Relaxed point defects in MgCdCu3In3Si4S16 (P-4)

Each is one defect in a periodic cell, named by the atoms that it adds and removes. Nearby atoms may have rearranged, and its site needn't be the most stable one. Unless it was free, the lattice is the bulk crystal's, which may come from another functional.

Si in place of one In atom (Cd4Cu12In11Mg4S64Si17, charge +1), relaxed in r2SCAN:
112
Lattice="11.3265 0 0 0 11.3265 0 0 0 19.4887" pbc="T T T"
Mg 5.66 0.002 0.029
Cd 8.479 2.805 0.009
Mg 5.66 5.663 0.038
Cd 2.839 8.525 0.007
Mg 11.324 5.664 0.17
S 1.316 1.422 1.466
S 6.938 1.468 1.511
S 4.424 4.141 1.491
S 6.889 7.189 1.492
S 4.379 9.863 1.509
S 10.002 9.906 1.466
S 10.091 4.026 1.571
S 1.227 7.306 1.57
Si 0.114 2.744 2.582
Si 5.681 2.814 2.57
Si 5.634 8.518 2.571
Si 11.204 8.586 2.582
S 1.422 4.045 3.63
S 9.899 7.284 3.631
S 4.3 1.606 3.675
S 7.056 4.038 3.657
S 4.258 7.301 3.664
S 7.018 9.725 3.674
S 10.162 1.476 3.853
S 1.159 9.855 3.852
Cu 2.807 2.813 4.938
In 11.325 5.665 4.909
Cu 8.503 8.509 4.933
In 5.66 0.002 4.995
Si 11.322 0.002 4.966
Cu 8.496 2.83 4.99
In 5.657 5.668 4.957
Cu 2.803 8.521 4.986
S 1.464 1.166 6.081
S 9.855 10.162 6.079
S 9.732 4.307 6.247
S 1.589 7.022 6.248
S 7.27 1.421 6.285
S 4.037 4.265 6.262
S 7.282 7.063 6.265
S 4.051 9.91 6.287
Si 8.569 0.114 7.334
Si 2.808 5.64 7.338
Si 8.513 5.688 7.339
Si 2.754 11.218 7.336
S 4.088 1.203 8.348
S 7.238 10.127 8.349
S 1.429 4.422 8.415
S 7.144 4.467 8.422
S 4.181 6.859 8.42
S 9.895 6.907 8.412
S 9.928 1.284 8.452
S 1.396 10.046 8.453
Cu 5.663 0.005 9.625
Cu -0.001 5.667 9.74
Cu 5.664 5.664 9.725
Cu 11.324 0.001 9.773
In 2.807 2.838 9.765
In 8.495 2.865 9.779
In 2.835 8.465 9.777
In 8.52 8.492 9.764
S 6.846 1.459 11
S 4.441 4.209 11.04
S 6.887 7.12 11.039
S 4.484 9.871 10.998
S 1.219 1.454 11.083
S 10.116 4.222 11.079
S 1.212 7.108 11.078
S 10.108 9.875 11.085
Si 5.654 2.83 12.133
Si 5.676 8.499 12.132
Si 0.002 2.839 12.167
Si 0.001 8.491 12.167
S 4.288 1.616 13.231
S 9.952 1.621 13.246
S 7.023 4.046 13.231
S 4.307 7.283 13.23
S 1.378 9.709 13.248
S 7.041 9.712 13.232
S 1.376 4.055 13.251
S 9.954 7.275 13.252
In 5.664 0.001 14.546
Cu 8.494 2.849 14.549
Cu 2.842 8.483 14.548
In 0.001 0.002 14.564
Cu 2.846 2.845 14.555
In 0.002 5.665 14.575
In 5.664 5.664 14.577
Cu 8.488 8.488 14.557
S 1.624 1.383 15.865
S 7.278 1.381 15.855
S 4.034 4.3 15.897
S 9.715 4.284 15.885
S 1.615 7.048 15.881
S 7.296 7.03 15.894
S 9.704 9.947 15.868
S 4.05 9.951 15.858
Si 2.837 0.001 16.945
Si 8.488 0.004 16.944
Si 2.821 5.681 16.988
Si 8.507 5.65 16.99
S 4.172 1.244 18.042
S 9.823 1.261 18.027
S 1.499 10.07 18.024
S 7.151 10.09 18.041
S 7.161 4.409 18.076
S 1.49 4.462 18.127
S 4.163 6.924 18.076
S 9.834 6.87 18.131
Mg 11.323 0 19.456
Cd 2.85 2.831 19.48
Cd 8.465 8.497 19.481

In in place of one S atom (Cd4Cu12In13Mg4S63Si16, charge +1), loosely relaxed in r2SCAN:
112
Lattice="11.3265 0 0 0 11.3265 0 0 0 19.4887" pbc="T T T"
Cd 2.853 8.499 0.006
Cd 8.525 8.508 0.001
Mg 0.023 11.318 0
S 6.934 1.424 1.39
S 4.448 4.144 1.444
S 10.156 4.131 1.379
S 6.924 7.169 1.428
S 1.332 1.459 1.46
S 1.287 7.132 1.454
S 4.403 9.827 1.51
S 10.122 9.812 1.479
Si 5.804 2.859 2.444
Si 0.054 2.809 2.481
Si 0.036 8.452 2.539
Si 5.678 8.47 2.544
S 7.304 4.075 3.326
S 9.998 1.621 3.594
S 1.406 4.06 3.592
S 9.97 7.251 3.631
S 7.098 9.69 3.598
S 4.485 1.721 3.744
S 4.376 7.248 3.698
S 1.408 9.627 3.69
Cu 2.628 2.481 4.643
In 5.887 5.517 4.799
Cu 8.505 2.859 4.856
Cu 8.547 8.499 4.941
In 5.753 11.239 4.944
In 11.305 11.273 4.872
In 11.305 5.63 4.958
Cu 2.863 8.403 4.994
S 1.537 1.4 6.245
S 7.31 1.401 6.197
S 7.295 7.054 6.212
S 9.679 4.275 6.267
S 1.684 6.86 6.262
S 4.036 9.994 6.257
S 9.726 9.971 6.275
In 4.424 3.79 6.503
Si 8.515 0.047 7.34
Si 2.831 0.064 7.306
Si 8.466 5.688 7.322
Si 2.693 5.461 7.554
S 4.186 1.435 8.339
S 9.864 1.277 8.434
S 7.062 4.462 8.424
S 7.102 10.178 8.396
S 4.102 6.8 8.481
S 9.819 6.883 8.454
S 1.498 10.22 8.466
S 1.225 4.395 8.647
Cu 5.622 0.101 9.672
In 8.456 8.54 9.727
Cu 11.282 0.039 9.753
In 8.456 2.845 9.776
Cu 5.633 5.691 9.772
In 2.805 8.503 9.752
In 2.716 2.87 9.92
Cu 11.164 5.712 9.877
S 6.857 7.166 11.045
S 4.434 9.924 10.989
S 10.073 9.898 11.043
S 1.151 1.425 11.15
S 6.837 1.472 11.059
S 4.427 4.227 11.094
S 1.172 7.159 11.068
S 9.995 4.211 11.164
Si 5.643 8.557 12.12
Si 5.638 2.842 12.179
Si 11.252 2.831 12.208
Si 11.289 8.535 12.155
S 1.324 4.056 13.246
S 7.012 4.062 13.247
S 4.266 7.334 13.196
S 9.924 7.308 13.235
S 1.345 9.744 13.234
S 7.022 9.755 13.216
S 4.267 1.619 13.252
S 9.901 1.596 13.284
Cu 2.805 2.849 14.547
In 5.643 5.716 14.521
Cu 2.806 8.519 14.53
Cu 8.458 8.522 14.537
In 5.655 0.014 14.572
In 11.31 0.005 14.589
Cu 8.457 2.846 14.571
In 11.303 5.702 14.559
S 4.045 4.318 15.819
S 4.038 9.95 15.849
S 1.61 1.385 15.872
S 7.266 1.381 15.89
S 9.698 4.304 15.852
S 1.61 7.061 15.855
S 7.26 7.058 15.854
S 9.695 9.94 15.863
Si 2.84 5.682 16.926
Si 8.481 5.677 16.935
Si 2.828 11.324 16.943
Si 8.489 11.316 16.954
S 4.178 1.241 18.014
S 9.842 1.229 18.029
S 1.52 4.413 18.006
S 7.161 4.417 18.027
S 4.171 6.929 18.019
S 9.824 6.926 18.014
S 7.164 10.048 18.028
S 1.509 10.066 18.036
Cd 2.857 2.834 19.448
Cd 8.504 2.823 19.448
Mg 0.03 5.685 19.434
Mg 5.665 5.674 19.468
Mg 5.634 11.269 19.459

In in place of one S atom (Cd4Cu12In13Mg4S63Si16, charge +3), loosely relaxed in r2SCAN:
112
Lattice="11.3265 0 0 0 11.3265 0 0 0 19.4887" pbc="T T T"
Cd 8.508 8.518 0.04
S 6.922 1.453 1.438
S 10.083 4.141 1.439
S 1.299 1.475 1.452
S 4.434 4.162 1.454
S 1.271 7.155 1.463
S 6.878 7.187 1.476
S 4.362 9.872 1.468
S 10.116 9.869 1.48
Si 0.021 2.806 2.484
Si 5.687 2.806 2.491
Si 0.023 8.499 2.517
Si 5.633 8.551 2.515
S 9.989 1.608 3.627
S 7.134 3.989 3.554
S 1.39 4.056 3.577
S 4.286 7.284 3.637
S 9.903 7.322 3.583
S 7.025 9.722 3.634
S 4.303 1.66 3.657
S 1.413 9.62 3.717
In 11.244 5.637 4.739
In 5.809 5.653 4.726
In 5.659 0.008 4.908
Cu 8.526 2.789 4.927
Cu 2.81 2.863 4.907
Cu 8.49 8.529 4.938
In 0.013 11.302 4.898
Cu 2.804 8.24 5.105
S 3.984 4.491 6.112
S 7.253 1.401 6.242
S 9.735 4.292 6.237
S 7.27 7.022 6.208
S 4.021 9.976 6.246
S 1.625 1.405 6.262
S 9.713 9.97 6.263
S 1.318 7.071 6.405
Si 3.199 6.291 6.781
Si 8.474 0.027 7.298
Si 8.468 5.663 7.315
Si 2.849 0.016 7.367
In 0.76 3.565 8.288
S 9.856 1.239 8.433
S 4.208 1.306 8.406
S 7.098 4.414 8.369
S 9.816 6.938 8.382
S 1.446 10.142 8.428
S 4.215 6.926 8.478
S 7.108 10.195 8.459
In 8.432 2.82 9.736
Cu 5.69 5.592 9.729
Cu 11.235 11.219 9.711
Cu 5.628 0.108 9.807
In 2.781 8.542 9.765
In 8.437 8.538 9.755
Cu 10.925 5.905 10.003
S 1.052 1.643 10.748
In 3.48 1.848 10.737
S 1.21 7.099 11.046
S 6.838 7.112 11.015
S 4.489 4.147 11.067
S 10.023 4.202 11.081
S 4.433 9.878 11.064
S 10.073 9.856 11.085
S 6.922 1.478 11.16
Si 11.314 2.873 12.181
Si 5.821 2.984 12.241
Si 5.654 8.475 12.159
Si 11.319 8.486 12.16
S 9.986 1.609 13.233
S 1.386 4.082 13.199
S 4.278 7.258 13.22
S 9.962 7.251 13.232
S 1.378 9.726 13.196
S 7.054 9.69 13.201
S 4.359 1.705 13.259
S 7.156 4.153 13.337
Cu 2.811 2.868 14.544
Cu 2.816 8.49 14.515
Cu 8.512 8.48 14.537
Cu 8.578 2.828 14.594
In 0.006 5.669 14.61
In 5.669 5.727 14.636
In 5.714 11.245 14.602
In 0.008 11.306 14.587
S 1.63 1.382 15.833
S 7.299 1.369 15.834
S 4.03 9.938 15.827
S 4.049 4.299 15.855
S 9.749 4.292 15.92
S 1.627 7.055 15.861
S 7.307 7.076 15.898
S 9.715 9.932 15.851
Si 2.844 0.01 16.935
Si 8.511 11.317 16.948
Si 2.836 5.676 16.96
Si 8.51 5.679 16.985
S 4.19 1.259 17.993
S 9.841 1.256 18.009
S 1.51 4.413 18.03
S 7.161 4.413 18.025
S 4.178 6.932 18.02
S 1.507 10.078 17.998
S 7.178 10.064 18.025
S 9.833 6.936 18.07
Mg 0.024 0.012 19.456
Cd 2.858 2.83 19.46
Cd 8.484 2.815 19.462
Mg 0.011 5.66 19.483
Mg 5.668 5.672 19.473
Cd 2.829 8.502 19.464
Mg 5.654 11.309 19.457

In in place of one S atom (Cd4Cu12In13Mg4S63Si16, charge -1), loosely relaxed in r2SCAN:
112
Lattice="11.3265 0 0 0 11.3265 0 0 0 19.4887" pbc="T T T"
Mg 0.015 5.68 0.008
Mg 5.68 5.68 0.014
Cd 2.86 8.498 0.002
S 1.263 1.508 1.433
S 6.926 1.493 1.42
S 4.417 4.162 1.428
S 10.089 4.168 1.44
S 6.941 7.19 1.443
S 4.44 9.857 1.424
S 10.066 9.881 1.411
S 1.245 7.207 1.454
Si 0.015 2.839 2.527
Si 5.679 2.832 2.506
Si 5.692 8.534 2.521
Si 11.32 8.57 2.511
S 4.313 1.62 3.606
S 9.975 1.617 3.62
S 1.377 4.047 3.624
S 7.062 4.064 3.551
S 4.312 7.323 3.577
S 9.942 7.352 3.582
S 7.054 9.749 3.629
S 1.378 9.804 3.564
Cu 2.858 8.592 4.833
Cu 8.471 2.82 4.869
Cu 2.871 2.85 4.924
In 5.666 5.676 4.891
In 0.05 5.779 4.869
Cu 8.508 8.533 4.94
In 0.044 0.049 4.978
In 5.677 0.032 4.967
S 9.66 4.386 6.088
S 1.692 7.123 6.097
S 4.109 4.3 6.185
S 7.261 7.073 6.229
S 4.043 9.972 6.21
S 1.661 1.425 6.298
S 7.308 1.408 6.256
S 9.738 9.985 6.258
Si 8.51 0.021 7.35
Si 2.705 5.56 7.265
Si 8.468 5.694 7.307
Si 2.899 0.017 7.39
In 0.639 4.178 8.305
S 7.148 4.454 8.425
S 4.143 6.795 8.396
S 9.821 6.93 8.422
S 1.475 10.14 8.446
S 7.107 10.14 8.409
S 4.296 1.15 8.461
S 9.879 1.214 8.481
In 2.773 2.896 9.628
Cu 5.621 5.638 9.729
In 2.822 8.427 9.672
In 8.437 8.531 9.735
Cu 0.032 0.028 9.816
In 8.486 2.833 9.788
Cu 5.665 11.27 9.802
Cu 10.845 5.767 10.059
S 1.172 7.036 11.016
S 6.87 7.096 11.034
S 6.898 1.42 11.091
S 4.49 4.184 11.106
S 4.414 9.807 11.056
S 10.112 9.826 11.057
S 1.228 1.335 11.262
S 9.961 4.129 11.328
Si 11.315 8.429 12.126
Si 5.651 8.453 12.133
Si 11.318 2.713 12.234
Si 5.674 2.819 12.154
S 4.304 1.587 13.245
S 4.294 7.232 13.238
S 9.945 7.239 13.25
S 1.376 9.616 13.227
S 7.028 9.67 13.227
S 9.913 1.551 13.347
S 1.358 3.999 13.273
S 7.052 3.999 13.297
In 5.665 5.619 14.542
Cu 2.854 8.45 14.548
Cu 8.487 8.469 14.547
In 0.023 11.255 14.518
In 5.668 11.301 14.529
Cu 2.853 2.805 14.55
Cu 8.485 2.801 14.62
In -0.001 5.62 14.557
S 1.621 1.33 15.837
S 7.257 1.339 15.89
S 4.047 4.264 15.878
S 9.713 4.266 15.898
S 1.619 7.015 15.862
S 7.274 7.013 15.862
S 4.059 9.918 15.854
S 9.714 9.909 15.863
Si 2.839 11.297 16.926
Si 8.502 11.294 16.936
Si 2.836 5.649 16.952
Si 8.498 5.655 16.956
S 4.164 1.237 18.005
S 9.834 1.236 18.006
S 1.5 4.41 18.045
S 4.169 6.903 18.038
S 9.839 6.908 18.029
S 7.167 10.047 18.021
S 1.511 10.054 18.027
S 7.167 4.414 18.055
Mg 5.683 0.008 19.445
Mg 0.026 0.016 19.455
Cd 2.849 2.822 19.466
Cd 8.521 2.821 19.471
Cd 8.521 8.498 19.471

In in place of one S atom (Cd4Cu12In13Mg4S63Si16, charge -3), loosely relaxed in r2SCAN:
112
Lattice="11.3265 0 0 0 11.3265 0 0 0 19.4887" pbc="T T T"
Cd 2.826 2.834 0.007
Cd 2.859 8.471 0.045
Cd 8.608 2.862 0.051
Mg 0.029 11.283 0.15
S 6.974 1.446 1.314
S 4.506 9.868 1.312
S 4.442 4.131 1.39
S 1.256 7.13 1.444
S 6.97 7.159 1.4
S 1.277 1.538 1.512
S 10.182 4.198 1.491
S 10.073 9.743 1.512
Si 5.773 2.816 2.428
Si 5.702 8.512 2.457
Si 0.011 8.408 2.62
Si 0.06 2.876 2.653
S 4.381 1.499 3.42
S 7.122 4.07 3.383
S 4.289 7.321 3.404
S 1.396 9.756 3.526
S 7.075 9.703 3.585
S 9.974 1.634 3.658
S 1.408 4.018 3.838
S 10.093 7.19 3.809
Cu 2.772 2.384 4.707
Cu 2.931 8.554 4.734
Cu 8.35 2.82 4.821
Cu 8.516 8.432 4.908
In 5.664 11.282 4.912
In 11.313 11.261 4.927
In 5.401 5.557 5.015
In 0.103 5.576 5.506
S 7.236 1.38 6.222
S 9.366 4.314 6.24
S 7.141 7.167 6.22
S 1.795 7.26 6.162
S 4.077 9.884 6.191
S 9.669 9.953 6.243
S 1.615 1.23 6.264
In 4.287 3.482 6.658
Si 8.478 0.026 7.322
Si 2.855 5.712 7.299
Si 8.243 5.766 7.302
Si 2.849 11.18 7.383
S 0.995 4.698 7.937
S 9.837 1.227 8.435
S 9.677 6.878 8.449
S 1.386 10.007 8.425
S 7.091 10.151 8.414
S 6.905 4.531 8.498
S 4.089 0.975 8.595
S 4.109 6.861 8.674
In 2.85 3.319 9.571
Cu 0.026 0.03 9.734
In 8.444 2.916 9.66
Cu 11.23 5.695 9.662
In 8.435 8.558 9.735
In 2.816 8.551 9.845
Cu 5.704 11.283 9.813
Cu 5.608 5.695 9.988
S 1.243 1.49 10.994
S 6.846 1.553 11.016
S 10.092 4.197 11.034
S 1.148 7.082 11.048
S 10.101 9.866 11.053
S 6.887 7.227 11.159
S 4.436 9.964 11.188
S 4.568 4.475 11.637
Si 11.32 2.76 12.058
Si 11.28 8.451 12.126
Si 5.677 8.606 12.23
Si 5.781 2.914 12.275
S 9.943 1.564 13.207
S 1.332 3.992 13.218
S 1.353 9.67 13.205
S 4.396 1.646 13.332
S 9.925 7.268 13.275
S 7.089 9.787 13.32
S 7.285 3.95 13.384
S 4.319 7.433 13.353
In 5.641 5.557 14.303
Cu 2.812 2.818 14.538
In 0.009 5.625 14.512
In 0.012 11.313 14.481
In 5.698 0.028 14.645
Cu 2.775 8.549 14.607
Cu 8.479 8.477 14.604
Cu 8.667 2.733 14.679
S 1.593 1.354 15.839
S 4.053 4.295 15.811
S 7.265 6.935 15.801
S 9.814 4.256 15.946
S 1.605 7.025 15.857
S 9.773 9.933 15.861
S 4.034 9.963 15.91
S 7.359 1.365 15.964
Si 8.508 5.637 16.925
Si 2.861 5.662 16.916
Si 2.805 0.013 16.966
Si 8.578 11.287 16.988
S 4.149 1.297 17.984
S 1.53 4.409 18.008
S 4.175 6.908 18.023
S 9.848 6.908 17.991
S 7.213 10.01 17.985
S 9.899 1.184 18.118
S 7.22 4.391 18.065
S 1.511 10.095 18.103
Mg 5.709 0.019 19.341
Mg 0.029 5.67 19.452
Mg 5.693 5.661 19.48
Cd 8.543 8.469 19.476

In in place of one S atom (Cd4Cu12In13Mg4S63Si16, charge +2, atomic moments summing to 0.6 μB), relaxed in r2SCAN:
112
Lattice="11.3265 0 0 0 11.3265 0 0 0 19.4887" pbc="T T T"
Mg 0.016 11.312 -0.002
S 6.928 1.449 1.416
S 10.12 4.14 1.404
S 6.916 7.153 1.436
S 1.318 1.467 1.457
S 4.436 4.153 1.452
S 1.281 7.134 1.458
S 4.398 9.828 1.502
S 10.105 9.812 1.482
Si 0.036 2.81 2.475
Si 5.768 2.862 2.457
Si 0.028 8.458 2.531
Si 5.672 8.473 2.521
S 7.238 4.063 3.437
S 9.987 1.618 3.598
S 1.4 4.059 3.585
S 9.967 7.253 3.634
S 7.09 9.674 3.597
S 4.333 7.266 3.682
S 1.4 9.647 3.674
S 4.466 1.722 3.771
Cu 2.608 2.489 4.659
In 5.855 5.62 4.782
Cu 8.517 2.84 4.874
In 11.297 5.62 4.93
Cu 8.532 8.485 4.948
In 5.752 11.227 4.932
In 11.294 11.271 4.87
Cu 2.856 8.447 4.985
S 7.297 1.391 6.201
S 1.686 6.887 6.228
S 7.279 7.052 6.241
S 1.528 1.401 6.257
S 9.691 4.268 6.269
S 4.043 9.998 6.268
S 9.714 9.961 6.272
In 4.494 3.654 6.544
Si 8.506 0.034 7.345
Si 2.826 0.062 7.306
Si 8.474 5.668 7.323
Si 2.71 5.568 7.541
S 4.187 1.44 8.347
S 9.864 1.265 8.425
S 7.063 4.446 8.414
S 9.822 6.877 8.444
S 7.1 10.166 8.405
S 4.143 6.836 8.462
S 1.501 10.212 8.464
S 1.305 4.407 8.61
Cu 11.285 0.034 9.746
Cu 5.63 0.099 9.675
In 8.461 8.54 9.749
In 8.457 2.82 9.774
Cu 5.64 5.683 9.757
In 2.816 8.526 9.781
Cu 11.194 5.696 9.851
In 2.747 2.868 9.977
S 6.856 7.161 11.04
S 4.449 9.934 10.999
S 10.083 9.897 11.041
S 1.16 1.415 11.141
S 6.839 1.472 11.062
S 4.447 4.241 11.106
S 10.04 4.189 11.109
S 1.189 7.153 11.06
Si 5.651 8.553 12.132
Si 5.655 2.848 12.196
Si 11.269 2.819 12.214
Si 11.291 8.528 12.156
S 4.275 1.623 13.248
S 1.332 4.058 13.237
S 7.031 4.074 13.246
S 4.269 7.331 13.195
S 9.925 7.294 13.22
S 1.345 9.739 13.226
S 7.031 9.756 13.212
S 9.901 1.596 13.271
Cu 2.807 2.849 14.545
In 5.645 5.716 14.534
Cu 2.807 8.519 14.527
Cu 8.465 8.515 14.529
In 5.657 0.01 14.578
In 11.311 0.003 14.592
Cu 8.465 2.844 14.571
In 11.304 5.698 14.566
S 4.04 4.317 15.821
S 1.608 7.063 15.85
S 4.035 9.95 15.848
S 1.611 1.386 15.866
S 7.27 1.38 15.885
S 9.702 4.299 15.856
S 7.266 7.062 15.854
S 9.693 9.937 15.858
Si 2.826 0 16.941
Si 2.832 5.683 16.925
Si 8.482 5.676 16.934
Si 8.489 11.314 16.953
S 4.176 1.245 18.012
S 9.843 1.228 18.026
S 1.512 4.417 18.008
S 7.157 4.413 18.017
S 4.165 6.934 18.012
S 9.823 6.924 18.015
S 1.502 10.068 18.028
S 7.162 10.052 18.032
Cd 2.848 2.835 19.438
Cd 8.503 2.823 19.431
Mg 0.016 5.678 19.443
Mg 5.657 5.671 19.45
Cd 2.839 8.498 19.478
Cd 8.518 8.501 19.482
Mg 5.639 11.284 19.46

In in place of one S atom (Cd4Cu12In13Mg4S63Si16, charge -2, atomic moments summing to 0.6 μB), loosely relaxed in r2SCAN:
112
Lattice="11.3265 0 0 0 11.3265 0 0 0 19.4887" pbc="T T T"
Cd 2.851 2.82 0.016
Cd 8.568 2.85 0.038
Mg 0.029 5.655 -0.001
Mg 5.689 5.651 0.015
Cd 2.858 8.486 0.007
Mg 0.019 11.321 0.018
S 6.986 1.442 1.368
S 4.461 4.116 1.426
S 1.27 7.149 1.437
S 6.945 7.161 1.426
S 4.454 9.812 1.406
S 10.083 9.807 1.43
S 1.273 1.488 1.469
S 10.156 4.165 1.487
Si 5.775 2.799 2.481
Si 0.008 8.473 2.527
Si 5.669 8.463 2.539
Si 0.052 2.82 2.599
S 4.37 1.49 3.454
S 7.147 4.044 3.456
S 4.32 7.236 3.572
S 9.975 7.252 3.609
S 1.381 9.714 3.568
S 7.045 9.7 3.614
S 9.986 1.618 3.67
S 1.432 3.971 3.749
Cu 2.803 2.409 4.781
Cu 2.818 8.416 4.837
Cu 8.446 2.852 4.912
Cu 8.533 8.482 4.9
In 0.024 5.663 5.025
In 5.64 11.277 4.959
In 11.318 11.259 4.95
In 5.592 5.499 5.078
S 7.248 1.376 6.244
S 7.288 7.109 6.217
S 1.494 7.196 6.241
S 4.021 9.84 6.183
S 1.615 1.227 6.293
S 9.635 4.332 6.261
S 9.678 9.953 6.266
In 4.168 3.68 6.641
Si 8.478 0.019 7.349
Si 2.699 5.729 7.34
Si 8.442 5.76 7.327
Si 2.806 11.122 7.389
S 1.341 9.967 8.433
S 7.114 10.105 8.431
S 9.838 1.227 8.456
S 7.071 4.539 8.461
S 1.185 4.671 8.483
S 9.813 6.937 8.475
S 4.095 6.958 8.51
S 4.115 0.811 8.64
In 3.016 3.088 9.287
Cu 0.062 0.046 9.746
In 8.477 2.903 9.718
Cu 5.577 5.732 9.787
In 2.819 8.54 9.848
In 8.48 8.54 9.78
Cu 11.176 5.773 9.886
Cu 5.769 11.2 9.885
S 1.284 1.652 10.857
S 6.87 1.514 11.052
S 4.409 4.273 11.147
S 6.871 7.155 11.095
S 10.118 9.912 11.084
S 10.014 4.253 11.153
S 1.19 7.142 11.157
S 4.439 9.896 11.233
Si 0.038 2.854 12.046
Si 5.636 2.884 12.134
Si 5.674 8.498 12.225
Si 11.309 8.53 12.186
S 10.008 1.627 13.191
S 1.376 4.06 13.217
S 4.296 1.638 13.25
S 7.049 4.033 13.269
S 4.31 7.274 13.313
S 9.939 7.316 13.288
S 1.375 9.735 13.269
S 7.06 9.715 13.304
In 0.013 0.043 14.536
In 5.673 0.037 14.546
Cu 2.819 2.847 14.532
Cu 8.547 2.816 14.522
In 0.011 5.66 14.516
In 5.684 5.636 14.566
Cu 2.823 8.501 14.575
Cu 8.504 8.51 14.613
S 1.624 1.396 15.871
S 7.323 1.389 15.856
S 4.051 4.272 15.868
S 9.731 4.288 15.851
S 1.62 7.024 15.87
S 7.291 7.025 15.891
S 4.057 9.97 15.858
S 9.754 9.973 15.873
Si 2.839 0.01 16.944
Si 8.529 0.014 16.949
Si 2.841 5.65 16.951
Si 8.524 5.653 16.956
S 4.175 1.255 18.023
S 9.865 1.256 18.04
S 1.514 4.394 18.037
S 4.178 6.892 18.036
S 9.858 6.906 18.034
S 1.522 10.082 18.043
S 7.186 10.072 17.995
S 7.208 4.402 18.055
Cd 8.497 8.491 19.47
Mg 5.682 11.31 19.451

In in place of one Cu atom (Cd4Cu11In13Mg4S64Si16, charge +2), relaxed in r2SCAN:
112
Lattice="11.3265 0 0 0 11.3265 0 0 0 19.4887" pbc="T T T"
Mg 0 0 -0.001
Mg 5.664 -0.001 0
Cd 8.492 2.829 0.004
Mg 5.664 5.663 -0.002
Cd 2.835 8.498 0.004
S 1.253 1.497 1.454
S 6.908 1.496 1.465
S 4.398 4.176 1.454
S 10.07 4.173 1.458
S 1.257 7.153 1.458
S 6.929 7.15 1.454
S 4.42 9.83 1.465
S 10.073 9.83 1.454
Si 0 2.835 2.518
Si 5.651 2.841 2.52
Si 0 8.491 2.517
Si 5.676 8.485 2.52
S 4.266 1.634 3.624
S 9.938 1.627 3.616
S 1.38 4.035 3.626
S 7.036 4.045 3.619
S 4.291 7.281 3.619
S 9.948 7.291 3.626
S 1.389 9.699 3.615
S 7.061 9.693 3.624
In 0.001 0 4.848
In 5.664 0 4.839
Cu 2.82 2.838 4.945
Cu 8.491 2.844 4.92
In 0 5.663 4.884
In 5.664 5.663 4.899
Cu 2.837 8.483 4.92
Cu 8.509 8.492 4.946
S 7.256 1.377 6.22
S 9.723 4.289 6.236
S 1.604 7.039 6.235
S 4.072 9.95 6.22
S 1.587 1.364 6.268
S 4.054 4.292 6.252
S 7.274 7.035 6.252
S 9.741 9.963 6.268
Si 2.883 0.021 7.261
Si 2.826 5.673 7.301
Si 8.501 5.656 7.303
Si 8.445 11.306 7.261
S 4.224 1.188 8.426
S 9.773 1.353 8.351
S 1.448 4.456 8.407
S 7.105 4.459 8.408
S 4.223 6.868 8.407
S 9.882 6.873 8.406
S 1.556 9.975 8.351
S 7.105 10.139 8.427
In 2.944 2.929 9.634
In 8.387 8.399 9.635
In 0.002 0.002 9.74
Cu 0.002 5.666 9.718
Cu 5.665 5.666 9.74
Cu 5.664 0.001 9.766
In 8.399 2.942 9.849
In 2.931 8.387 9.849
S 6.872 1.45 11.082
S 1.35 1.558 11.135
S 4.461 4.222 11.079
S 10.139 4.222 11.062
S 1.191 7.108 11.062
S 6.869 7.108 11.08
S 9.981 9.772 11.136
S 4.457 9.878 11.083
Si 5.656 2.828 12.186
Si 11.306 2.883 12.226
Si 0.024 8.447 12.227
Si 5.674 8.501 12.187
S 4.286 1.605 13.25
S 9.96 1.588 13.218
S 7.038 4.054 13.236
S 4.291 7.274 13.235
S 1.37 9.742 13.219
S 1.382 4.072 13.264
S 9.949 7.258 13.265
S 7.043 9.724 13.25
Cu 8.493 2.821 14.537
Cu 2.836 8.507 14.537
In 0.002 0.002 14.631
In 5.664 0.001 14.597
Cu 2.844 2.837 14.561
In 0.002 5.664 14.639
In 5.665 5.664 14.583
Cu 8.486 8.492 14.561
S 1.627 1.387 15.87
S 7.293 1.377 15.859
S 4.047 4.294 15.866
S 9.696 4.271 15.862
S 7.283 7.035 15.866
S 1.633 7.058 15.863
S 9.703 9.942 15.87
S 4.036 9.951 15.859
Si 2.836 0.001 16.969
Si 8.493 0.001 16.969
Si 2.841 5.675 16.966
Si 8.488 5.653 16.966
S 4.176 1.257 18.026
S 9.833 1.255 18.031
S 1.495 4.418 18.019
S 7.15 4.399 18.029
S 4.179 6.929 18.03
S 9.834 6.909 18.019
S 1.495 10.073 18.031
S 7.152 10.07 18.025
Cd 2.829 2.834 19.477
Mg 0 5.663 19.486
Cd 8.497 8.492 19.476
